Relaxed structures from a DFT study of these cases:
- TiCl4 adsorbed on a full inhibitor layer of acetic acid (bound by AcOH → C2H3O2* + ½ H2; 7.6 per nm²) on bare Ru(0001)
- the reaction [C2H3O2]* + TiCl4 → Cl* + [C2H3O2]TiCl3* at a full inhibitor layer of acetic acid (bound by AcOH → C2H3O2* + ½ H2; 7.6 per nm²) on bare Ru(0001)
- the reaction TiCl4 → TiCl3* + Cl* at a full inhibitor layer of acetic acid (bound by AcOH → C2H3O2* + ½ H2; 7.6 per nm²) on bare Ru(0001)
- TiCl4 adsorbed on a full inhibitor layer of acetic acid (bound by AcOH → C2H3O2* + ½ H2; 7.6 per nm²), less one molecule per cell, on bare Ru(0001)
- the reaction [C2H3O2]* + TiCl4 → Cl* + [C2H3O2]TiCl3* at a full inhibitor layer of acetic acid (bound by AcOH → C2H3O2* + ½ H2; 7.6 per nm²), less one molecule per cell, on bare Ru(0001)
- the reaction TiCl4 → TiCl3* + Cl* at a full inhibitor layer of acetic acid (bound by AcOH → C2H3O2* + ½ H2; 7.6 per nm²), less one molecule per cell, on bare Ru(0001)

They can include metastable forms and reference structures, such as a clean host or a free molecule. Learned potentials proposed many of the starting structures, and made any amorphous part.

A slab (C22Cl4H33O22Ru100Ti, net moment 0.4 μB), relaxed in r2SCAN+rVV10 with the first 50 atoms held:
182
Lattice="13.485 0 0 -6.7425 11.6784 0 0 0 30" pbc="T T F"
Ru 0 1.557 6
Ru 2.697 1.557 6
Ru 5.394 1.557 6
Ru 8.091 1.557 6
Ru 10.788 1.557 6
Ru -1.349 3.893 6
Ru 1.348 3.893 6
Ru 4.045 3.893 6
Ru 6.742 3.893 6
Ru 9.439 3.893 6
Ru -2.697 6.229 6
Ru 0 6.229 6
Ru 2.697 6.229 6
Ru 5.394 6.229 6
Ru 8.091 6.229 6
Ru -4.046 8.564 6
Ru -1.349 8.564 6
Ru 1.348 8.564 6
Ru 4.045 8.564 6
Ru 6.742 8.564 6
Ru -5.394 10.9 6
Ru -2.697 10.9 6
Ru 0 10.9 6
Ru 2.697 10.9 6
Ru 5.394 10.9 6
Ru 1.348 0.779 8.126
Ru 4.045 0.779 8.126
Ru 6.742 0.779 8.126
Ru 9.439 0.779 8.126
Ru 12.136 0.779 8.126
Ru 0 3.114 8.126
Ru 2.697 3.114 8.126
Ru 5.394 3.114 8.126
Ru 8.091 3.114 8.126
Ru 10.788 3.114 8.126
Ru -1.349 5.45 8.126
Ru 1.348 5.45 8.126
Ru 4.045 5.45 8.126
Ru 6.742 5.45 8.126
Ru 9.439 5.45 8.126
Ru -2.697 7.786 8.126
Ru 0 7.786 8.126
Ru 2.697 7.786 8.126
Ru 5.394 7.786 8.126
Ru 8.091 7.786 8.126
Ru -4.046 10.121 8.126
Ru -1.349 10.121 8.126
Ru 1.348 10.121 8.126
Ru 4.045 10.121 8.126
Ru 6.742 10.121 8.126
Ru 0.004 1.562 10.249
Ru -2.703 6.228 10.249
Ru 2.69 6.225 10.249
Ru 5.388 6.225 10.248
Ru -4.045 8.557 10.247
Ru 4.048 8.565 10.244
Ru 6.746 8.563 10.244
Ru -5.394 10.899 10.245
Ru 5.396 10.908 10.242
Ru 2.702 1.553 10.259
Ru 5.398 1.554 10.261
Ru 8.089 1.556 10.257
Ru 10.791 1.561 10.262
Ru -1.349 3.892 10.258
Ru 1.351 3.897 10.256
Ru 4.052 3.89 10.253
Ru 6.747 3.895 10.261
Ru 9.439 3.889 10.268
Ru -0.002 6.23 10.254
Ru 8.087 6.227 10.254
Ru -1.35 8.566 10.258
Ru 1.351 8.565 10.251
Ru -2.699 10.896 10.26
Ru -0.005 10.898 10.26
Ru 2.699 10.903 10.257
Ru 5.426 7.801 12.246
Ru 1.35 0.737 12.291
Ru 6.773 0.747 12.302
Ru 4.066 0.784 12.308
Ru 9.483 0.789 12.308
Ru 12.138 0.776 12.292
Ru 0.037 3.11 12.297
Ru 2.677 3.121 12.292
Ru 5.393 3.082 12.302
Ru 8.096 3.126 12.305
Ru 10.818 3.142 12.312
Ru -1.372 5.444 12.284
Ru 4.047 5.448 12.285
Ru 1.337 5.483 12.303
Ru 6.688 5.488 12.311
Ru 9.393 5.452 12.307
Ru -2.704 7.79 12.295
Ru 0.025 7.774 12.29
Ru 2.74 7.807 12.289
Ru 8.067 7.794 12.271
Ru -4.097 10.115 12.293
Ru -1.379 10.092 12.309
Ru 1.342 10.133 12.292
Ru 4.073 10.093 12.288
Ru 6.729 10.091 12.251
O 6.927 0.543 14.345
O 11.997 0.742 14.345
O 2.491 3.122 14.348
O 8.136 3.328 14.345
O -1.45 5.329 14.33
O 4.151 5.474 14.336
O 0.168 7.641 14.338
O -2.668 7.937 14.345
O 1.28 10.266 14.348
O 1.321 0.473 14.359
O 9.754 0.82 14.365
O 4.183 0.931 14.376
O 5.313 2.874 14.353
O 0.255 3.068 14.355
O 11.007 3.342 14.395
O 9.129 5.346 14.371
O 1.295 5.704 14.368
O 6.382 5.658 14.4
O 2.999 7.951 14.365
O 4.186 9.847 14.361
O -1.549 9.884 14.365
O -4.412 10.155 14.364
C 10.882 0.799 14.935
C 4.773 1.894 14.943
C 1.376 3.043 14.932
C -1.92 4.333 14.943
C 8.562 4.36 14.932
C 0.775 6.706 14.931
C -2.129 8.916 14.935
C 3.63 8.874 14.946
C -4.982 11.125 14.943
C 0.722 11.24 14.929
C 5.245 5.558 14.951
C 10.897 0.82 16.434
C 4.851 1.895 16.44
C 1.4 2.913 16.425
C -1.802 4.381 16.436
C 8.41 4.378 16.421
C 0.862 6.817 16.423
C 3.772 8.812 16.439
C -2.171 8.935 16.432
C -5.18 11.027 16.428
C 0.675 11.234 16.419
C 5.185 5.564 16.45
H 5.891 2.026 16.744
H 2.133 2.161 16.706
H 7.45 3.946 16.686
H -0.756 4.532 16.692
H 1.125 7.84 16.69
H 4.785 9.095 16.724
H -5.198 9.984 16.737
H -0.365 11.252 16.741
H -6.101 11.534 16.711
H 7.901 0.456 16.802
H 11.856 1.187 16.794
H 10.08 1.433 16.814
H 0.421 2.634 16.805
H 4.278 2.738 16.828
H 5.547 4.608 16.823
H -2.363 5.239 16.807
H 8.506 5.387 16.816
H 4.157 5.699 16.78
H 1.599 6.124 16.823
H 3.533 7.822 16.813
H -2.821 8.148 16.808
H -1.161 8.796 16.818
H -2.517 9.909 16.776
H 1.158 10.351 16.827
H 4.011 11.483 16.805
H 4.467 0.968 16.859
H 11.323 3.469 16.903
H 9.172 3.739 16.865
H 1.71 3.863 16.864
H 5.829 6.344 16.856
H -0.115 6.604 16.857
H 3.088 9.529 16.897
H -4.347 11.519 16.936
Cl 7.841 2.134 19.198
Cl -1.377 11.172 19.496
Cl 2.193 10.426 19.606
Ti 7.357 0.199 20.178
Cl 7.277 0.441 22.356

A slab (C22Cl4H33O22Ru100Ti), relaxed in r2SCAN+rVV10 with the first 50 atoms held:
182
Lattice="13.485 0 0 -6.7425 11.6784 0 0 0 30" pbc="T T F"
Ru 0 1.557 6
Ru 2.697 1.557 6
Ru 5.394 1.557 6
Ru 8.091 1.557 6
Ru 10.788 1.557 6
Ru -1.349 3.893 6
Ru 1.348 3.893 6
Ru 4.045 3.893 6
Ru 6.742 3.893 6
Ru 9.439 3.893 6
Ru -2.697 6.229 6
Ru 0 6.229 6
Ru 2.697 6.229 6
Ru 5.394 6.229 6
Ru 8.091 6.229 6
Ru -4.046 8.564 6
Ru -1.349 8.564 6
Ru 1.348 8.564 6
Ru 4.045 8.564 6
Ru 6.742 8.564 6
Ru -5.394 10.9 6
Ru -2.697 10.9 6
Ru 0 10.9 6
Ru 2.697 10.9 6
Ru 5.394 10.9 6
Ru 1.348 0.779 8.126
Ru 4.045 0.779 8.126
Ru 6.742 0.779 8.126
Ru 9.439 0.779 8.126
Ru 12.136 0.779 8.126
Ru 0 3.114 8.126
Ru 2.697 3.114 8.126
Ru 5.394 3.114 8.126
Ru 8.091 3.114 8.126
Ru 10.788 3.114 8.126
Ru -1.349 5.45 8.126
Ru 1.348 5.45 8.126
Ru 4.045 5.45 8.126
Ru 6.742 5.45 8.126
Ru 9.439 5.45 8.126
Ru -2.697 7.786 8.126
Ru 0 7.786 8.126
Ru 2.697 7.786 8.126
Ru 5.394 7.786 8.126
Ru 8.091 7.786 8.126
Ru -4.046 10.121 8.126
Ru -1.349 10.121 8.126
Ru 1.348 10.121 8.126
Ru 4.045 10.121 8.126
Ru 6.742 10.121 8.126
Ru 0.001 1.568 10.231
Ru 2.71 1.563 10.24
Ru 1.351 3.902 10.249
Ru 4.053 3.892 10.248
Ru 2.686 6.225 10.246
Ru 4.044 8.563 10.249
Ru -5.389 10.89 10.222
Ru 5.394 10.901 10.242
Ru 8.092 1.549 10.253
Ru 5.401 1.55 10.255
Ru 10.788 1.563 10.253
Ru -1.352 3.898 10.257
Ru 6.746 3.893 10.259
Ru 9.441 3.895 10.268
Ru -2.71 6.235 10.27
Ru -0.004 6.233 10.26
Ru 5.392 6.227 10.252
Ru 8.09 6.224 10.27
Ru -4.04 8.555 10.266
Ru -1.354 8.559 10.263
Ru 1.344 8.566 10.262
Ru 6.743 8.563 10.251
Ru -2.696 10.891 10.254
Ru -0.006 10.888 10.27
Ru 2.696 10.9 10.266
Ru 1.359 0.752 12.235
Ru 6.778 0.747 12.295
Ru 4.063 0.778 12.29
Ru 9.5 0.787 12.312
Ru 12.144 0.78 12.264
Ru 0.04 3.101 12.284
Ru 2.679 3.12 12.281
Ru 5.388 3.07 12.3
Ru 8.103 3.108 12.291
Ru 10.822 3.137 12.307
Ru -1.379 5.446 12.295
Ru 6.681 5.444 12.307
Ru 9.395 5.442 12.34
Ru 1.332 5.479 12.301
Ru 4.04 5.45 12.279
Ru -2.72 7.784 12.304
Ru 0.004 7.771 12.312
Ru 2.729 7.803 12.287
Ru 5.405 7.795 12.25
Ru 8.08 7.786 12.325
Ru -4.077 10.134 12.283
Ru -1.388 10.087 12.317
Ru 1.344 10.135 12.32
Ru 4.073 10.089 12.285
Ru 6.766 10.14 12.271
Cl -5.369 11.063 14.221
O 6.969 0.613 14.335
O 12.084 0.714 14.3
O 0.271 2.965 14.342
O 2.502 3.08 14.339
O 8.16 3.226 14.326
O 4.124 5.473 14.329
O 4.242 9.779 14.347
O 9.848 0.796 14.38
O 4.165 0.882 14.355
O 5.279 2.831 14.356
O 11.041 3.292 14.378
O 9.137 5.248 14.422
O -1.468 5.306 14.352
O 6.357 5.387 14.374
O 1.266 5.676 14.357
O 0.113 7.604 14.373
O 2.956 7.947 14.353
O -1.44 9.966 14.384
O 1.336 10.345 14.413
Cl 7.597 7.909 14.723
C 10.989 0.74 14.925
C 4.734 1.85 14.933
C 1.392 2.928 14.92
C 8.575 4.242 14.95
C -1.867 4.263 14.942
C 5.225 5.394 14.937
C 0.724 6.652 14.943
C 3.649 8.825 14.933
C 0.865 11.389 14.945
O -3.026 8.601 15.158
C -1.958 9.318 15.306
C 11.079 0.672 16.419
C 4.77 1.84 16.432
C 1.427 2.622 16.383
C -1.63 4.208 16.416
C 8.411 4.205 16.439
C 5.182 5.361 16.432
C 0.807 6.702 16.439
C 3.814 8.717 16.418
C 1.06 11.635 16.413
H 8.307 0.916 16.512
H 1.976 1.691 16.519
Ti -4.496 8.39 16.506
H -0.224 9.425 16.485
H -0.578 4.411 16.6
C -1.297 9.414 16.644
H 12.109 0.808 16.739
H 7.682 3.441 16.699
H 1.271 7.642 16.734
H 3.69 7.685 16.736
H 4.79 9.093 16.72
H 4.003 11.366 16.745
H 4.365 0.906 16.818
H 5.798 1.981 16.763
H 0.431 2.485 16.787
H 4.179 2.674 16.808
H 11.593 3.238 16.826
H 5.729 4.493 16.792
H 8.103 5.177 16.818
H 4.15 5.321 16.774
H 1.394 5.868 16.819
H 5.68 6.248 16.831
H 6.839 0.031 16.91
H 10.423 1.414 16.874
H 1.954 3.414 16.92
H 9.363 3.955 16.906
H -2.202 4.997 16.902
H -0.199 6.678 16.861
H 3.041 9.317 16.905
H 1.65 10.852 16.881
O -4.203 10.081 17.131
H -1.6 10.351 17.112
H -1.583 8.596 17.297
Cl -3.349 6.944 17.808
Cl 7.134 8.183 17.869
O -5.61 11.609 17.958
C -4.71 10.836 18.138
H -2.929 10.745 19.312
C -4.004 10.608 19.441
H -4.16 9.571 19.745
H -4.386 11.284 20.199

A slab (C22Cl4H33O22Ru100Ti), relaxed in r2SCAN+rVV10 with the first 50 atoms held:
182
Lattice="13.485 0 0 -6.7425 11.6784 0 0 0 30" pbc="T T F"
Ru 0 1.557 6
Ru 2.697 1.557 6
Ru 5.394 1.557 6
Ru 8.091 1.557 6
Ru 10.788 1.557 6
Ru -1.349 3.893 6
Ru 1.348 3.893 6
Ru 4.045 3.893 6
Ru 6.742 3.893 6
Ru 9.439 3.893 6
Ru -2.697 6.229 6
Ru 0 6.229 6
Ru 2.697 6.229 6
Ru 5.394 6.229 6
Ru 8.091 6.229 6
Ru -4.046 8.564 6
Ru -1.349 8.564 6
Ru 1.348 8.564 6
Ru 4.045 8.564 6
Ru 6.742 8.564 6
Ru -5.394 10.9 6
Ru -2.697 10.9 6
Ru 0 10.9 6
Ru 2.697 10.9 6
Ru 5.394 10.9 6
Ru 1.348 0.779 8.126
Ru 4.045 0.779 8.126
Ru 6.742 0.779 8.126
Ru 9.439 0.779 8.126
Ru 12.136 0.779 8.126
Ru 0 3.114 8.126
Ru 2.697 3.114 8.126
Ru 5.394 3.114 8.126
Ru 8.091 3.114 8.126
Ru 10.788 3.114 8.126
Ru -1.349 5.45 8.126
Ru 1.348 5.45 8.126
Ru 4.045 5.45 8.126
Ru 6.742 5.45 8.126
Ru 9.439 5.45 8.126
Ru -2.697 7.786 8.126
Ru 0 7.786 8.126
Ru 2.697 7.786 8.126
Ru 5.394 7.786 8.126
Ru 8.091 7.786 8.126
Ru -4.046 10.121 8.126
Ru -1.349 10.121 8.126
Ru 1.348 10.121 8.126
Ru 4.045 10.121 8.126
Ru 6.742 10.121 8.126
Ru 8.092 1.549 10.249
Ru 0.002 1.565 10.237
Ru 2.71 1.561 10.245
Ru 1.35 3.9 10.249
Ru 4.051 3.892 10.248
Ru 2.687 6.224 10.243
Ru -5.388 10.891 10.231
Ru 5.395 10.901 10.247
Ru 5.399 1.55 10.254
Ru 10.791 1.563 10.256
Ru -1.352 3.897 10.257
Ru 6.746 3.893 10.255
Ru 9.442 3.895 10.266
Ru -2.71 6.234 10.263
Ru -0.004 6.234 10.257
Ru 5.392 6.228 10.253
Ru 8.09 6.227 10.269
Ru -4.042 8.556 10.267
Ru -1.353 8.561 10.26
Ru 1.343 8.566 10.26
Ru 4.047 8.564 10.251
Ru 6.746 8.565 10.254
Ru -2.697 10.891 10.258
Ru -0.006 10.887 10.268
Ru 2.699 10.899 10.266
Ru 1.361 0.756 12.244
Ru 6.779 0.749 12.289
Ru 4.064 0.78 12.293
Ru 9.496 0.789 12.307
Ru 12.14 0.78 12.272
Ru 0.036 3.101 12.286
Ru 2.676 3.119 12.285
Ru 5.387 3.074 12.296
Ru 8.1 3.107 12.283
Ru 10.822 3.14 12.311
Ru -1.381 5.45 12.29
Ru 6.682 5.444 12.303
Ru 9.394 5.443 12.336
Ru 1.332 5.475 12.292
Ru 4.039 5.45 12.28
Ru -2.715 7.779 12.289
Ru 0.003 7.77 12.314
Ru 2.727 7.801 12.279
Ru 5.407 7.797 12.255
Ru 8.079 7.792 12.33
Ru -4.073 10.129 12.29
Ru -1.385 10.093 12.32
Ru 1.347 10.137 12.317
Ru 4.07 10.087 12.291
Ru 6.766 10.139 12.277
O 6.967 0.615 14.323
O 12.059 0.723 14.312
O 5.279 2.849 14.343
O 0.251 2.986 14.343
O 2.485 3.074 14.343
O 8.145 3.219 14.312
O -1.487 5.334 14.347
O 4.128 5.49 14.334
O 1.27 5.654 14.339
O 2.93 7.938 14.334
Cl -5.389 11.059 14.287
O 9.821 0.817 14.372
O 4.173 0.895 14.353
O 11.028 3.317 14.392
O 9.121 5.241 14.408
O 6.361 5.4 14.368
O 0.126 7.586 14.38
O 4.198 9.783 14.361
O -1.354 9.976 14.397
O 1.347 10.355 14.407
Cl 7.574 7.92 14.733
C 10.957 0.771 14.926
C 4.741 1.867 14.929
C 1.371 2.955 14.927
C 8.554 4.239 14.934
C 5.234 5.44 14.937
C 0.734 6.627 14.937
C 3.58 8.838 14.933
C 0.85 11.386 14.939
C -1.925 4.315 14.951
O -3.204 9.034 15.178
C -1.984 9.439 15.317
C 11.02 0.749 16.422
C 4.784 1.866 16.423
C 1.391 2.709 16.399
C 8.377 4.196 16.42
C -1.799 4.342 16.443
C 5.206 5.485 16.435
C 0.829 6.639 16.434
C 3.633 8.755 16.426
Ti -4.738 9.181 16.378
C 0.974 11.608 16.417
H -0.229 9.172 16.46
H 8.156 0.915 16.564
H 1.891 1.761 16.604
H 7.498 3.597 16.648
C -1.298 9.229 16.629
H -0.76 4.532 16.698
H 3.573 7.718 16.744
H 4.417 0.925 16.821
H 12.029 0.974 16.758
H 10.299 1.451 16.839
H 5.805 2.06 16.751
H 0.385 2.664 16.805
H 4.15 2.668 16.8
H 5.679 4.592 16.836
H -2.399 5.167 16.836
H 8.292 5.198 16.832
H 4.179 5.542 16.789
H 1.417 5.793 16.783
H 5.781 6.347 16.783
H 1.295 7.567 16.756
H 4.541 9.216 16.802
H 2.769 9.284 16.831
H 4.018 11.428 16.769
H 11.374 3.403 16.89
H 1.968 3.486 16.904
H 9.239 3.703 16.869
H -0.169 6.605 16.866
H 1.585 10.851 16.899
H -0.017 11.617 16.866
H -1.677 8.326 17.104
Cl 6.795 9.896 17.316
H -1.53 10.065 17.289
O -3.851 10.524 17.323
Cl -4.266 7.453 17.73
O 2.563 0.694 18.523
C -4.006 11.179 18.487
H -3.065 9.626 19.631
C -3.911 10.309 19.705
H -4.809 9.691 19.76
H -3.836 10.93 20.594

A slab (C22Cl4H33O22Ru100Ti), relaxed in r2SCAN+rVV10 with the first 50 atoms held:
182
Lattice="13.485 0 0 -6.7425 11.6784 0 0 0 30" pbc="T T F"
Ru 0 1.557 6
Ru 2.697 1.557 6
Ru 5.394 1.557 6
Ru 8.091 1.557 6
Ru 10.788 1.557 6
Ru -1.349 3.893 6
Ru 1.348 3.893 6
Ru 4.045 3.893 6
Ru 6.742 3.893 6
Ru 9.439 3.893 6
Ru -2.697 6.229 6
Ru 0 6.229 6
Ru 2.697 6.229 6
Ru 5.394 6.229 6
Ru 8.091 6.229 6
Ru -4.046 8.564 6
Ru -1.349 8.564 6
Ru 1.348 8.564 6
Ru 4.045 8.564 6
Ru 6.742 8.564 6
Ru -5.394 10.9 6
Ru -2.697 10.9 6
Ru 0 10.9 6
Ru 2.697 10.9 6
Ru 5.394 10.9 6
Ru 1.348 0.779 8.126
Ru 4.045 0.779 8.126
Ru 6.742 0.779 8.126
Ru 9.439 0.779 8.126
Ru 12.136 0.779 8.126
Ru 0 3.114 8.126
Ru 2.697 3.114 8.126
Ru 5.394 3.114 8.126
Ru 8.091 3.114 8.126
Ru 10.788 3.114 8.126
Ru -1.349 5.45 8.126
Ru 1.348 5.45 8.126
Ru 4.045 5.45 8.126
Ru 6.742 5.45 8.126
Ru 9.439 5.45 8.126
Ru -2.697 7.786 8.126
Ru 0 7.786 8.126
Ru 2.697 7.786 8.126
Ru 5.394 7.786 8.126
Ru 8.091 7.786 8.126
Ru -4.046 10.121 8.126
Ru -1.349 10.121 8.126
Ru 1.348 10.121 8.126
Ru 4.045 10.121 8.126
Ru 6.742 10.121 8.126
Ru 0.004 1.563 10.248
Ru 2.69 6.225 10.248
Ru 5.388 6.22 10.248
Ru -4.039 8.555 10.25
Ru 4.041 8.563 10.245
Ru 6.749 8.562 10.226
Ru -5.395 10.904 10.247
Ru 5.394 10.911 10.245
Ru 2.703 1.554 10.26
Ru 5.398 1.552 10.262
Ru 8.092 1.557 10.264
Ru 10.79 1.561 10.26
Ru -1.35 3.893 10.256
Ru 1.351 3.897 10.253
Ru 4.052 3.888 10.252
Ru 6.746 3.892 10.255
Ru 9.438 3.891 10.27
Ru -2.704 6.223 10.257
Ru -0.004 6.231 10.255
Ru 8.092 6.221 10.255
Ru -1.348 8.565 10.259
Ru 1.351 8.567 10.256
Ru -2.695 10.899 10.259
Ru -0.003 10.901 10.263
Ru 2.694 10.907 10.26
Ru 5.428 7.801 12.247
Ru 1.351 0.744 12.289
Ru 4.069 0.787 12.309
Ru 6.777 0.756 12.307
Ru 9.486 0.798 12.318
Ru 12.138 0.78 12.287
Ru 0.035 3.112 12.293
Ru 2.675 3.122 12.292
Ru 5.396 3.08 12.299
Ru 8.089 3.109 12.286
Ru 10.808 3.144 12.306
Ru -1.366 5.443 12.288
Ru 4.046 5.447 12.28
Ru 6.698 5.448 12.302
Ru 9.397 5.45 12.321
Ru 1.339 5.48 12.297
Ru -2.693 7.794 12.293
Ru 0.026 7.773 12.295
Ru 2.734 7.804 12.289
Ru 8.067 7.797 12.269
Ru -4.071 10.134 12.286
Ru -1.371 10.092 12.309
Ru 1.336 10.137 12.301
Ru 4.046 10.103 12.28
Ru 6.731 10.086 12.256
Cl 6.755 8.535 14.246
O 12.016 0.737 14.333
O -1.453 5.325 14.346
O 4.158 5.479 14.33
O -2.65 7.948 14.339
O 1.328 0.489 14.351
O 6.949 0.584 14.376
O 9.772 0.833 14.4
O 4.185 0.936 14.39
O 5.319 2.873 14.364
H 8.68 3.024 14.447
O 0.243 3.071 14.353
O 2.482 3.12 14.356
O 10.971 3.355 14.388
O 6.397 5.509 14.377
O 9.151 5.61 14.419
O 1.3 5.689 14.358
O 0.174 7.627 14.35
O 2.983 7.95 14.361
O -1.518 9.887 14.368
O 4.053 9.913 14.354
O -4.256 10.256 14.358
O 1.255 10.28 14.371
C 10.914 0.776 14.943
C 1.362 3.042 14.931
C -1.965 4.346 14.947
C 5.258 5.48 14.935
C 0.782 6.686 14.93
C -2.116 8.926 14.932
C 3.57 8.903 14.938
C -4.899 11.175 14.935
C 4.767 1.897 14.956
C 0.72 11.261 14.952
H 7.162 3.466 15.291
C 8.25 3.539 15.319
C 8.671 4.968 15.35
H 8.62 3.013 16.201
C 11.001 0.748 16.44
C 1.366 2.919 16.426
C -1.944 4.405 16.444
C 5.218 5.495 16.431
C 0.877 6.763 16.425
C 3.77 8.823 16.424
C -2.185 8.934 16.428
C -5.095 11.065 16.418
C 4.837 1.919 16.455
O 8.561 5.567 16.525
C 0.658 11.242 16.45
H 4.831 8.957 16.645
H 2.196 2.295 16.744
H 0.991 7.802 16.73
H -5.106 10.019 16.719
H -0.386 11.15 16.748
H 4.699 11.476 16.743
H -6.022 11.558 16.705
H 11.672 1.54 16.77
H 5.876 2.023 16.766
H 0.431 2.487 16.772
H 4.296 2.789 16.826
H -0.94 4.162 16.791
H 5.874 4.724 16.835
H 4.201 5.336 16.782
H -2.174 5.418 16.768
H 1.718 6.172 16.781
H 5.579 6.462 16.786
H 3.43 7.869 16.813
H -2.933 8.226 16.776
H -1.211 8.65 16.83
H -2.422 9.936 16.783
H 7.782 0.502 16.852
H 10.026 0.865 16.908
H 4.417 1.011 16.882
H 10.84 3.702 16.89
H 1.495 3.91 16.866
H -0.045 6.377 16.865
H 3.228 9.634 16.912
H 1.219 10.403 16.854
H -4.269 11.562 16.93
Ti 8.355 6.007 18.271
Cl 7.2 7.892 18.475
Cl 7.378 4.265 19.226
Cl -3.16 6.329 19.225

A slab (C22Cl4H33O22Ru100Ti, net moment 0.6 μB), relaxed in r2SCAN+rVV10 with the first 50 atoms held:
182
Lattice="13.485 0 0 -6.7425 11.6784 0 0 0 30" pbc="T T F"
Ru 0 1.557 6
Ru 2.697 1.557 6
Ru 5.394 1.557 6
Ru 8.091 1.557 6
Ru 10.788 1.557 6
Ru -1.349 3.893 6
Ru 1.348 3.893 6
Ru 4.045 3.893 6
Ru 6.742 3.893 6
Ru 9.439 3.893 6
Ru -2.697 6.229 6
Ru 0 6.229 6
Ru 2.697 6.229 6
Ru 5.394 6.229 6
Ru 8.091 6.229 6
Ru -4.046 8.564 6
Ru -1.349 8.564 6
Ru 1.348 8.564 6
Ru 4.045 8.564 6
Ru 6.742 8.564 6
Ru -5.394 10.9 6
Ru -2.697 10.9 6
Ru 0 10.9 6
Ru 2.697 10.9 6
Ru 5.394 10.9 6
Ru 1.348 0.779 8.126
Ru 4.045 0.779 8.126
Ru 6.742 0.779 8.126
Ru 9.439 0.779 8.126
Ru 12.136 0.779 8.126
Ru 0 3.114 8.126
Ru 2.697 3.114 8.126
Ru 5.394 3.114 8.126
Ru 8.091 3.114 8.126
Ru 10.788 3.114 8.126
Ru -1.349 5.45 8.126
Ru 1.348 5.45 8.126
Ru 4.045 5.45 8.126
Ru 6.742 5.45 8.126
Ru 9.439 5.45 8.126
Ru -2.697 7.786 8.126
Ru 0 7.786 8.126
Ru 2.697 7.786 8.126
Ru 5.394 7.786 8.126
Ru 8.091 7.786 8.126
Ru -4.046 10.121 8.126
Ru -1.349 10.121 8.126
Ru 1.348 10.121 8.126
Ru 4.045 10.121 8.126
Ru 6.742 10.121 8.126
Ru 0.004 1.563 10.248
Ru 2.689 6.225 10.248
Ru 5.387 6.221 10.248
Ru -4.039 8.555 10.249
Ru 4.041 8.564 10.245
Ru 6.748 8.562 10.226
Ru -5.395 10.904 10.247
Ru 5.394 10.911 10.245
Ru 2.702 1.554 10.26
Ru 5.398 1.552 10.262
Ru 8.091 1.557 10.267
Ru 10.79 1.561 10.26
Ru -1.349 3.893 10.256
Ru 1.35 3.897 10.254
Ru 4.051 3.889 10.251
Ru 6.745 3.892 10.256
Ru 9.439 3.891 10.27
Ru -2.704 6.223 10.255
Ru -0.004 6.231 10.255
Ru 8.092 6.221 10.253
Ru -1.348 8.565 10.259
Ru 1.351 8.567 10.256
Ru -2.695 10.899 10.258
Ru -0.002 10.902 10.263
Ru 2.694 10.907 10.26
Ru 5.428 7.802 12.247
Ru 1.351 0.744 12.29
Ru 4.068 0.786 12.31
Ru 6.775 0.755 12.308
Ru 9.487 0.796 12.317
Ru 12.138 0.78 12.286
Ru 0.035 3.112 12.293
Ru 2.674 3.122 12.292
Ru 5.393 3.081 12.298
Ru 8.091 3.11 12.293
Ru 10.811 3.144 12.306
Ru -1.366 5.443 12.288
Ru 4.045 5.447 12.28
Ru 1.338 5.481 12.298
Ru 6.695 5.45 12.3
Ru 9.396 5.452 12.316
Ru -2.692 7.794 12.293
Ru 0.026 7.773 12.295
Ru 2.734 7.804 12.29
Ru 8.067 7.796 12.268
Ru -4.071 10.133 12.286
Ru -1.371 10.092 12.31
Ru 1.336 10.137 12.302
Ru 4.046 10.103 12.281
Ru 6.731 10.086 12.256
Cl 6.754 8.534 14.243
O 1.326 0.486 14.35
O 12.015 0.738 14.331
O -1.45 5.325 14.344
O 4.156 5.479 14.327
O 0.174 7.628 14.349
O -2.65 7.95 14.335
O 6.949 0.585 14.374
O 9.773 0.834 14.396
O 4.183 0.933 14.388
O 5.31 2.873 14.36
H 8.679 3.035 14.368
O 0.243 3.069 14.35
O 2.481 3.118 14.355
O 10.976 3.355 14.384
O 6.393 5.513 14.369
O 9.161 5.612 14.4
O 1.299 5.689 14.357
O 2.984 7.95 14.36
O -1.518 9.888 14.367
O 4.054 9.912 14.353
O -4.26 10.252 14.356
O 1.256 10.282 14.37
C 10.913 0.78 14.942
C 1.361 3.039 14.931
C -1.965 4.347 14.946
C 5.257 5.481 14.932
C 0.78 6.686 14.931
C -2.118 8.928 14.931
C 3.572 8.903 14.938
C -4.907 11.168 14.935
C 4.763 1.896 14.955
C 0.723 11.263 14.953
H 7.159 3.457 15.235
C 8.246 3.53 15.254
C 8.671 4.958 15.329
H 8.624 2.971 16.112
C 10.999 0.764 16.439
C 1.363 2.912 16.425
C -1.952 4.405 16.443
C 5.222 5.491 16.427
C 0.871 6.761 16.425
C 3.773 8.822 16.423
C -2.193 8.937 16.426
C -5.119 11.046 16.414
C 4.835 1.919 16.452
O 8.56 5.532 16.496
C 0.666 11.248 16.45
H 4.837 8.937 16.642
H 2.194 2.287 16.742
H 0.988 7.799 16.731
H -5.126 9.999 16.71
H -0.376 11.138 16.75
H -6.055 11.53 16.69
H 11.672 1.559 16.76
H 5.874 2.026 16.762
H 0.428 2.478 16.768
H 4.295 2.79 16.824
H -0.95 4.161 16.796
H 5.874 4.715 16.827
H 4.205 5.339 16.782
H -2.184 5.418 16.768
H 1.709 6.167 16.784
H 5.595 6.452 16.787
H 3.418 7.875 16.816
H -2.952 8.24 16.773
H -1.225 8.639 16.833
H -2.416 9.943 16.78
H 4.695 11.494 16.751
H 7.773 0.516 16.85
H 10.025 0.889 16.904
H 4.417 1.011 16.881
H 10.827 3.703 16.881
H 1.491 3.902 16.868
H -0.054 6.38 16.862
H 3.249 9.644 16.911
H 1.241 10.42 16.855
H -4.305 11.549 16.941
Ti 8.366 5.963 18.275
Cl 7.185 7.854 18.489
Cl 7.426 4.136 19.153
Cl -3.146 6.331 19.242
